NaK2F3 (I4/mmm)

This crystal was modelled from NaAg2Cl3 (I4/mmm; itself a constructed crystal) by replacing Ag by K, then replacing Cl by F.

Structure relaxed by r2SCAN in our DFT code. Also run on that structure: the hybrid HSE06 (VASP). Relaxed separately: PBEsol (our DFT code).

Computing times, on virtual CPUs of a shared AMD EPYC server
Method | k-points | One run
r2SCAN (our DFT code) | 7×7×7 | 19 s on 1 CPU
PBEsol (our DFT code) | 7×7×7 | 16 s on 1 CPU
SCAN (GPAW) | 7×7×7 | not given
TM (VASP) | 7×7×7 | not given
DD-r2SCANH (our DFT code) | 4×4×4 | 48 s on 1 CPU
HSE06 (VASP) | 4×4×4 | not given
RPA@r2SCAN (VASP) | n/a | not given
HSE06+BSE (VASP) | 6×6×6 | not given
One run is the wall time to compute the 6-atom cell from scratch, at fixed geometry with those k-points, plus any analysis of its bands, orbitals and charges, which differs between methods. One run of DD-r2SCANH (our DFT code) leaves out the run for its permittivity. Semilocal runs correct the energies, forces and stresses of HSE06 (VASP) for a coarse k-mesh, and a single run's time leaves them out. The time of a method with +BSE in its name includes its semilocal bands and screening, but not the run whose gap it borrows. The RPA's time for a cell covers about twenty starts of its program, on the primitive cell and several k-meshes, which count as one run.

The HSE06 k-mesh is coarse, which can put its gap about 0.05 eV off.

The crystal is tetragonal (I4/mmm). Its primitive cell in POSCAR format:
NaK2F3
1.0
0 -3.6498 0
-3.6498 0 0
1.8249 -1.8249 -7.5948
Na F K
1 3 2
Direct
0 0 0
0.5 0.5 0
0.1544 0.8456 0.6912
0.8456 0.1544 0.3088
0.3349 0.6651 0.3303
0.6651 0.3349 0.6697

K has 6 F at 2.51 to 2.74 Å; Na has 6 F at 2.35 to 2.58 Å.

Property | r2SCAN | HSE06 | PBEsol
Band gap (eV) | 6.68 | 8.03 | 5.87
Formation energy (eV/atom) | −2.879 | n/a | −2.667
Volume per atom (Å³) | 16.86 | n/a | 16.87
Bulk modulus (GPa) | n/a | n/a | 35
Harmonic-mean electron mass (m_e) | 0.562 | 0.560 | 0.558
Mean electronic permittivity | 1.91 | n/a | 2.00

In r2SCAN the gap is direct; the valence edge is mainly F p; the conduction edge is mainly K s and Na s. The hybrid DD-r2SCANH in our DFT code disagrees on the band gap, giving 12.07 eV. Local-orbital LDA in the program SIESTA disagrees on the volume per atom, giving 15.45 Å³. Excitons were added by the Bethe-Salpeter equation (HSE06+BSE, in VASP), on PBEsol bands moved rigidly to the gap of HSE06. In tests, such excitons' binding energies lay up to 35% above those of published calculations. The ions are held still. In a polar crystal their screening weakens the real binding, at times severalfold if it is well under 1 eV. The equation's k-mesh and limited bands can put its refractive index 5% off, or 10% near the absorption edge. HSE06's gap is often 1 to 3 eV too narrow in a wide-gap crystal, and about 1 eV in a thin film, which puts the excitons too low by as much, and an index up to 15% too high. In HSE06+BSE, the lowest direct exciton's binding energy is 1.89 eV, the lowest bright exciton's energy is 6.14 eV and the mean refractive index at 589 nm is 1.46. The binding energy counts from the smallest direct gap, and that exciton is bright.

At 0 K, r2SCAN finds it unstable, with imaginary vibration at the zone centre (down to 42i cm⁻¹), though local-orbital LDA in the program SIESTA finds no imaginary vibration at the zone centre. The RPA's numerical error is about 5 meV per atom in a crystal with a clear gap and 15 in one without, or at times three times that, so it doesn't resolve smaller differences. In RPA@r2SCAN (VASP), at the r2SCAN geometry, this crystal's formation energy from the elements is −2.894 eV/atom.